Relaxed point defects in Sr3SiO5 (I4/mcm)

Each is one defect in a periodic cell, named by the atoms that it adds and removes. Nearby atoms may have rearranged, and its site needn't be the most stable one. Unless it was free, the lattice is the bulk crystal's, which may come from another functional.

One interstitial Ru atom (O40RuSi8Sr24, charge +1, atomic moments summing to 1 μB), loosely relaxed in r2SCAN:
73
Lattice="-6.8675 -6.8675 0 6.8675 -6.8675 0 0 0 10.8158" pbc="T T T"
O 6.793 -6.895 0.018
Sr 1.233 -8.995 0.094
Sr -1.353 -4.739 0.104
O -0.24 -6.952 0.533
O -4.575 -7.594 1.512
O -0.925 -2.679 1.636
O 0.917 -11.211 1.651
O -1.027 -9.574 1.729
O 4.41 -5.804 1.688
O 2.667 -7.693 1.756
O 1.174 -4.202 1.792
Ru -1.523 -7.586 1.997
O -2.693 -5.732 2.084
Sr -0.01 -13.718 2.602
Si 0.04 -10.358 2.721
Sr 3.418 -10.193 2.678
Si -3.743 -6.869 2.689
Si 3.647 -6.798 2.717
Si 0.1 -3.36 2.711
Sr 3.471 -3.484 2.791
Sr 0.624 -6.567 2.998
O 0.969 -9.357 3.603
O -2.837 -7.906 3.641
O 4.61 -7.736 3.62
O 0.846 -2.275 3.668
O -0.802 -11.256 3.786
O -4.692 -6.137 3.77
O 2.805 -5.926 3.823
O -0.626 -4.373 3.754
O -3.379 -3.448 5.145
Sr -2.169 -5.594 5.202
O -3.436 -10.273 5.321
Sr -1.251 -9.015 5.321
Sr 1.24 -11.561 5.445
Sr 2.272 -8.189 5.413
Sr -1.221 -2.198 5.43
Sr -4.749 -8.093 5.489
O 0.084 -6.875 5.469
Sr 4.743 -5.618 5.493
Sr 1.305 -4.634 5.486
O 6.827 -6.883 5.788
O -4.094 -5.809 6.966
O -1.059 -10.943 7.113
O 1.094 -9.502 7.075
O 2.611 -5.872 7.122
O -1.032 -4.341 7.066
O 4.11 -7.988 7.173
O -2.497 -7.855 7.174
O 1.018 -2.779 7.21
Sr 3.428 -3.474 7.913
Sr -0.025 -6.871 7.994
Si -3.41 -6.806 8.035
Si 0.064 -10.267 8.08
Si 3.358 -6.906 8.139
Si -0.075 -3.567 8.139
Sr -3.398 -3.503 8.084
Sr -0.064 -0.067 8.234
O -4.498 -7.627 8.947
O 0.815 -11.389 8.989
O -0.599 -9.229 9.149
O 4.424 -6.124 9.091
O -2.499 -6.002 9.135
O -0.896 -2.523 9.085
O 2.288 -7.587 9.175
O 0.612 -4.621 9.187
Sr -2.386 -8.266 10.39
O 3.378 -3.485 10.453
Sr -1.232 -11.564 10.719
O 3.374 -10.284 10.719
Sr -4.74 -5.615 10.732
Sr 1.18 -2.198 10.731
Sr 4.671 -8.141 10.788
Sr 2.208 -5.569 10.796

One interstitial Ru atom (O40RuSi8Sr24, charge +3, atomic moments summing to 2.8 μB), loosely relaxed in r2SCAN:
73
Lattice="-6.8675 -6.8675 0 6.8675 -6.8675 0 0 0 10.8158" pbc="T T T"
O 3.424 -10.303 0.007
Sr 1.323 -9.074 0.071
Sr -1.343 -4.658 0.068
O -0.299 -7.05 0.672
O -4.556 -7.624 1.516
O -0.869 -2.598 1.619
O 0.9 -11.199 1.664
O -1.087 -9.59 1.714
O 4.424 -5.814 1.682
O 2.618 -7.658 1.758
O 1.14 -4.248 1.791
Ru -1.466 -7.692 1.975
O -2.565 -5.994 1.972
Sr 6.829 -6.862 2.595
Si 0.025 -10.365 2.736
Sr 3.479 -10.127 2.678
Si -3.768 -6.918 2.709
Si 3.641 -6.798 2.705
Si 0.101 -3.341 2.697
Sr 3.423 -3.57 2.843
Sr 0.686 -6.43 3.074
O -2.769 -8.007 3.506
O 0.866 -9.265 3.573
O 4.583 -7.768 3.597
O -0.718 -4.332 3.704
O 0.903 -2.323 3.686
O -0.815 -11.252 3.796
O -4.586 -6.121 3.801
O 2.836 -5.909 3.834
O -3.416 -3.419 5.137
Sr -2.191 -5.545 5.266
O -3.43 -10.274 5.356
Sr -1.245 -9.051 5.422
Sr 2.26 -8.168 5.406
O 0.032 -6.837 5.396
Sr -1.226 -2.179 5.447
Sr 1.235 -11.547 5.463
Sr 4.758 -5.638 5.518
Sr 1.283 -4.591 5.512
Sr -4.761 -8.102 5.562
O 6.851 -6.882 5.751
O 1.023 -9.432 7.038
O -4.09 -5.773 6.958
O 2.54 -5.925 7.112
O -1.028 -4.33 7.053
O -1.039 -10.983 7.176
O 4.129 -7.97 7.163
O -2.498 -7.833 7.212
O 1.025 -2.782 7.254
Sr 0.012 -6.877 7.93
Sr 3.417 -3.573 7.912
Si -3.419 -6.759 8.038
Si 0.079 -10.235 8.097
Si 3.345 -6.917 8.133
Sr -3.407 -3.471 8.066
Sr 6.787 -6.891 8.208
Si -0.083 -3.581 8.153
O -4.525 -7.57 8.941
O 0.906 -11.305 9.002
O 4.386 -6.079 9.067
O -0.921 -2.56 9.111
O -0.574 -9.201 9.179
O 2.321 -7.634 9.19
O -2.509 -5.97 9.155
O 0.595 -4.658 9.19
Sr -2.452 -8.316 10.22
O 3.363 -3.478 10.437
Sr -1.228 -11.566 10.7
Sr -4.741 -5.61 10.728
Sr 1.16 -2.185 10.701
Sr 4.677 -8.106 10.778
O 6.802 -6.865 10.811
Sr 2.249 -5.557 10.78

One interstitial Cl atom (ClO40Si8Sr24, charge -1), loosely relaxed in r2SCAN:
73
Lattice="-6.8675 -6.8675 0 6.8675 -6.8675 0 0 0 10.8158" pbc="T T T"
Sr -2.089 -8.086 0.03
O -0.016 -13.679 0.134
Sr -1.247 -11.5 0.119
Sr 1.309 -9.054 0.074
Sr 4.718 -8.152 0.119
Sr 2.228 -5.59 0.103
Sr 1.342 -2.099 0.057
O 0.146 -6.889 0.391
Sr -1.076 -4.641 0.376
O -2.723 -6.081 1.551
O -0.856 -9.483 1.668
O 2.71 -7.9 1.672
O 1.12 -4.092 1.721
O 1.057 -11.191 1.833
O 4.302 -5.878 1.832
O -0.853 -2.435 1.845
O -4.489 -7.93 2.101
Sr -0.005 -13.655 2.672
Sr -3.346 -10.318 2.721
Si 0.065 -10.281 2.764
Sr 0.011 -6.978 2.838
Si -3.412 -6.896 2.777
Si 3.403 -6.901 2.751
Si 0.023 -3.474 2.76
Sr -3.43 -3.48 2.855
O -0.965 -4.637 3.338
O -2.336 -7.768 3.646
O 0.903 -9.262 3.715
O 2.322 -6.083 3.652
O -0.869 -11.146 3.753
O 4.279 -7.744 3.814
O -4.141 -5.908 3.845
O 0.714 -2.786 4.023
O 6.753 -6.831 4.982
Sr -4.702 -8.266 5.193
O 3.496 -3.52 5.197
O -3.327 -3.342 5.3
Sr 2.234 -8.167 5.432
Sr 4.735 -5.621 5.381
Sr -1.269 -9.058 5.473
Sr -2.118 -5.577 5.54
Sr 1.306 -4.726 5.484
Sr -1.195 -2.065 5.472
Sr 1.329 -11.767 5.636
O 0.022 -6.908 5.66
O -2.919 -7.843 6.953
O -5.451 -7.043 7.012
O 2.609 -5.96 7.136
O -0.857 -4.082 7.06
O -0.94 -11.146 7.161
O 1.084 -9.501 7.189
O 4.469 -7.723 7.274
O 1.347 -2.869 7.271
O -3.802 -5.354 7.374
Si -4.026 -6.929 7.76
Sr -3.317 -10.24 8.147
Sr 0.336 -6.977 8.116
Si 0.032 -10.278 8.158
Si 3.487 -6.809 8.197
Si 0.166 -3.483 8.189
Sr -3.177 -3.257 8.167
Sr 6.607 -6.806 8.496
O -0.827 -9.191 9.023
Cl -1.936 -5.91 9.109
O 2.561 -7.737 9.169
O 4.322 -5.873 9.231
O 0.83 -4.547 9.24
O -0.646 -2.426 9.167
O 0.728 -11.233 9.272
O -4.266 -7.492 9.292
O -3.368 -10.219 10.747
Sr -4.623 -5.524 10.792
O -3.319 -3.42 10.758

One interstitial Cl atom (ClO40Si8Sr24, charge +1), loosely relaxed in r2SCAN:
73
Lattice="-6.8675 -6.8675 0 6.8675 -6.8675 0 0 0 10.8158" pbc="T T T"
Sr 2.136 -5.587 0.009
Sr -1.265 -4.654 0.041
O -6.843 -6.857 0.191
O -0.005 -6.846 0.248
Cl -0.533 -1.316 1.168
O 1.011 -4.059 1.602
O 0.937 -11.172 1.737
O -1.018 -9.492 1.672
O -4.194 -7.919 1.689
O 2.72 -7.914 1.671
O -2.71 -5.808 1.679
O 4.126 -5.72 1.689
O -1.341 -2.994 2.085
Sr -3.461 -10.257 2.689
Si -0.038 -10.281 2.702
Sr 3.239 -10.341 2.693
Si -3.417 -6.879 2.683
Si 3.45 -6.833 2.676
Sr 0.04 -6.961 2.753
Si 0.015 -3.574 2.799
Sr 0.098 -13.451 3.145
O 0.829 -9.287 3.662
O -2.365 -7.66 3.661
O 4.522 -7.498 3.711
O -4.407 -6.097 3.737
O 2.346 -6.127 3.663
O -0.534 -4.768 3.741
O -0.847 -11.22 3.758
O 0.734 -2.492 3.787
O -3.447 -10.284 5.196
O -3.398 -3.437 5.155
Sr -1.298 -2.15 5.343
Sr -1.257 -9.039 5.408
Sr -4.676 -8.152 5.429
Sr 2.163 -8.112 5.411
Sr -2.126 -5.652 5.358
Sr 4.645 -5.559 5.411
Sr 1.253 -4.706 5.438
Sr 1.303 -11.505 5.475
O 0.012 -13.684 5.613
O 0.015 -6.948 5.722
O -0.985 -4.181 7.036
O -1.038 -11.021 7.076
O -2.684 -7.921 7.126
O 4.146 -7.914 7.111
O -4.144 -5.792 7.066
O 2.682 -5.768 7.061
O 1.149 -9.644 7.172
O 1.075 -2.601 7.193
Sr -3.365 -3.508 7.941
Sr -3.372 -10.308 7.972
Si 0.014 -10.335 8.123
Sr 6.834 -6.896 8.102
Si -3.413 -6.827 8.09
Si 3.391 -6.819 8.059
Si -0.008 -3.42 8.097
Sr -0.027 -6.834 8.185
O 0.635 -11.461 9.132
O -0.711 -9.237 9.092
O -4.495 -7.508 9.096
O 2.305 -7.527 9.064
O -2.358 -6.066 9.078
O 4.47 -6.101 9.05
O 0.741 -4.462 9.11
O -0.828 -2.403 9.082
O -3.353 -10.3 10.467
O 3.304 -10.343 10.463
Sr 4.264 -8.224 10.457
Sr 1.496 -2.282 10.584
Sr -1.326 -11.55 10.809
Sr 1.155 -9.044 10.803
Sr -2.146 -8.079 10.791
Sr -4.671 -5.588 10.795

One interstitial Cl atom (ClO40Si8Sr24, atomic moments summing to 0.9 μB), loosely relaxed in r2SCAN:
73
Lattice="-6.8675 -6.8675 0 6.8675 -6.8675 0 0 0 10.8158" pbc="T T T"
Sr -1.242 -11.487 0.11
Sr 1.34 -9.069 0.117
Sr 4.701 -8.164 0.139
Sr -2.059 -8.106 0.069
Sr 2.236 -5.573 0.087
Sr 1.328 -2.11 0.068
O -0.026 -13.679 0.214
O 0.172 -6.908 0.406
Sr -1.047 -4.65 0.35
O -2.718 -6.078 1.542
O -0.879 -9.509 1.719
O 4.204 -5.88 1.727
O 1.11 -11.142 1.821
O 2.768 -8.039 1.85
O 1.149 -4.106 1.752
O -0.871 -2.492 1.826
O -4.47 -7.951 2.106
Sr 0.001 -13.697 2.674
Sr -3.333 -10.348 2.68
Si 0.06 -10.336 2.781
Si -3.401 -6.896 2.767
Si 3.467 -6.9 2.781
Sr -3.378 -3.557 2.765
Si 0.017 -3.5 2.763
Sr 0.042 -7.005 2.862
O -0.932 -4.684 3.363
O -0.844 -11.346 3.665
O -2.326 -7.747 3.658
O 2.375 -6.137 3.721
O 0.795 -9.334 3.836
O 4.54 -7.547 3.815
O -4.162 -5.919 3.826
O 0.657 -2.75 4.023
O -0.029 -13.695 5.113
Sr -4.63 -8.312 5.12
O 3.544 -10.18 5.214
O 3.51 -3.523 5.166
Sr 2.241 -8.142 5.439
Sr 4.705 -5.568 5.447
Sr -1.262 -9.025 5.499
Sr -2.132 -5.591 5.542
Sr 1.287 -4.719 5.484
Sr -1.22 -2.125 5.51
Sr 1.378 -11.59 5.561
O 0.019 -6.899 5.694
O -5.564 -6.986 6.831
O -3.006 -7.827 6.924
O -0.904 -11.095 7.129
O -0.897 -4.095 7.087
O 1.145 -9.476 7.233
O 2.613 -5.935 7.163
O 4.47 -7.714 7.266
O -3.875 -5.319 7.328
O 1.315 -2.855 7.259
Si -4.14 -6.891 7.653
Sr -3.335 -10.21 8.138
Si 0.054 -10.256 8.162
Sr 0.352 -6.951 8.153
Si 3.503 -6.798 8.207
Si 0.143 -3.474 8.19
Sr -3.196 -3.253 8.199
Sr 6.641 -6.812 8.541
O -0.823 -9.167 9.011
Cl -2.02 -5.977 9.103
O 2.593 -7.71 9.212
O -4.501 -7.431 9.16
O 4.365 -5.855 9.212
O 0.802 -4.542 9.24
O -0.658 -2.413 9.172
O 0.717 -11.228 9.282
O -3.375 -10.185 10.708
O -3.313 -3.442 10.741
Sr -4.623 -5.538 10.783

One O vacancy (O39Si8Sr24), relaxed in r2SCAN:
71
Lattice="-6.8675 -6.8675 0 6.8675 -6.8675 0 0 0 10.8158" pbc="T T T"
O -0.001 -6.868 0.036
O 0.988 -11.124 1.699
O -0.968 -9.429 1.718
O -4.258 -7.868 1.708
O 2.566 -7.836 1.714
O -2.57 -5.905 1.711
O 4.258 -5.877 1.703
O 0.965 -4.303 1.717
O -0.99 -2.607 1.702
Si 0.007 -10.294 2.703
Si -3.429 -6.877 2.704
Si 3.425 -6.86 2.703
Sr -3.435 -3.435 2.655
Si -0.011 -3.442 2.704
Sr 3.433 -3.435 2.652
Sr -0.001 -6.867 2.75
Sr -0.003 -0.003 2.859
O -0.849 -11.274 3.693
O 0.859 -9.335 3.715
O -2.465 -7.718 3.719
O 4.403 -7.717 3.694
O -4.41 -6.019 3.69
O 2.463 -6.012 3.714
O -0.864 -4.404 3.711
O 0.845 -2.465 3.698
Sr 1.256 -11.534 5.405
Sr -1.239 -9.055 5.406
Sr -4.669 -8.125 5.406
Sr 2.186 -8.105 5.405
O -0.001 -6.868 5.444
Sr -2.188 -5.631 5.407
Sr 4.667 -5.61 5.405
Sr 1.237 -4.681 5.406
O -3.434 -3.434 5.372
O 3.433 -3.434 5.37
Sr -1.258 -2.2 5.407
O -0.001 0 5.427
O -0.882 -11.244 7.116
O 0.9 -9.372 7.101
O -2.506 -7.76 7.095
O 4.383 -7.752 7.127
O -4.382 -5.984 7.123
O 2.502 -5.982 7.09
O -0.898 -4.36 7.096
O 0.883 -2.488 7.122
Sr 0.001 -13.732 7.977
Si 0.007 -10.297 8.109
Si -3.43 -6.876 8.11
Sr 0 -6.869 8.071
Si 3.429 -6.859 8.11
Si -0.008 -3.439 8.109
Sr 3.433 -10.301 8.154
Sr 3.434 -3.434 8.158
O 0.949 -11.165 9.118
O -0.938 -9.395 9.09
O -4.294 -7.826 9.115
O 2.531 -7.801 9.097
O -2.531 -5.931 9.093
O 4.29 -5.901 9.11
O 0.937 -4.344 9.088
O -0.952 -2.577 9.121
Sr -1.276 -11.508 10.814
Sr 1.24 -9.055 10.814
Sr -2.188 -8.108 10.814
Sr 4.638 -8.145 10.813
Sr -4.641 -5.59 10.814
Sr 2.187 -5.628 10.814
Sr -1.241 -4.681 10.813
O -3.434 -3.434 10.781
O 3.432 -3.434 10.783
Sr 1.275 -2.228 10.815

One O vacancy (O39Si8Sr24, charge -1, atomic moments summing to 0.4 μB), loosely relaxed in r2SCAN:
71
Lattice="-6.8675 -6.8675 0 6.8675 -6.8675 0 0 0 10.8158" pbc="T T T"
Sr -1.262 -11.571 0.004
Sr 1.241 -9.042 0.032
Sr 4.688 -8.147 0.005
Sr -4.724 -5.576 0.027
Sr 1.266 -2.167 0.021
O -0.008 -6.851 0.265
O 0.004 -0.015 0.297
O -1.172 -9.68 1.577
O 1.027 -11.001 1.731
O -4.138 -7.957 1.701
O 2.724 -7.975 1.726
O -2.695 -5.808 1.712
O 4.168 -5.831 1.698
O 1.07 -4.152 1.73
O -1.1 -2.741 1.687
Sr -3.364 -10.325 2.647
Sr 3.377 -10.356 2.677
Si -3.442 -6.877 2.701
Si 3.431 -6.883 2.705
Sr -0.052 -6.787 2.733
Si -0.011 -3.401 2.705
Sr -0.036 -13.592 2.783
Si 0.026 -10.059 2.756
O -0.785 -11.208 3.735
O -2.386 -7.576 3.724
O 4.502 -7.582 3.719
O -4.523 -6.134 3.672
O 2.348 -6.148 3.678
O -0.718 -4.46 3.734
O 0.694 -2.29 3.665
O 3.4 -3.433 5.149
O -3.37 -3.469 5.194
Sr 1.259 -11.586 5.419
Sr -1.24 -9.06 5.357
Sr 2.158 -8.202 5.356
Sr -4.704 -8.139 5.388
Sr -2.151 -5.615 5.43
Sr 4.698 -5.584 5.412
Sr 1.277 -4.72 5.414
Sr -1.258 -2.168 5.404
O 0.025 -6.897 5.67
O 6.85 -6.868 5.695
O -1.043 -11.034 7.112
O 4.122 -7.955 7.106
O -2.699 -7.936 7.116
O -4.167 -5.81 7.127
O 2.714 -5.771 7.146
O -1.041 -4.176 7.115
O 1.083 -2.7 7.127
O 1.102 -9.555 7.174
Sr -3.412 -10.286 8.014
Sr -3.431 -3.438 8.024
Si 0.01 -10.302 8.123
Si -3.426 -6.871 8.118
Si 3.434 -6.872 8.115
Si 0.013 -3.438 8.117
Sr -6.854 -6.87 8.189
Sr 0.013 -6.897 8.189
O 0.717 -11.391 9.114
O -0.746 -9.243 9.106
O -4.489 -7.593 9.127
O 2.363 -7.569 9.134
O 4.541 -6.174 9.091
O -2.345 -6.138 9.092
O 0.72 -4.512 9.119
O -0.725 -2.364 9.103
O 3.393 -3.456 10.48
O -3.442 -3.443 10.514
Sr -2.183 -8.158 10.801
Sr 2.164 -5.591 10.81
Sr -1.286 -4.696 10.795
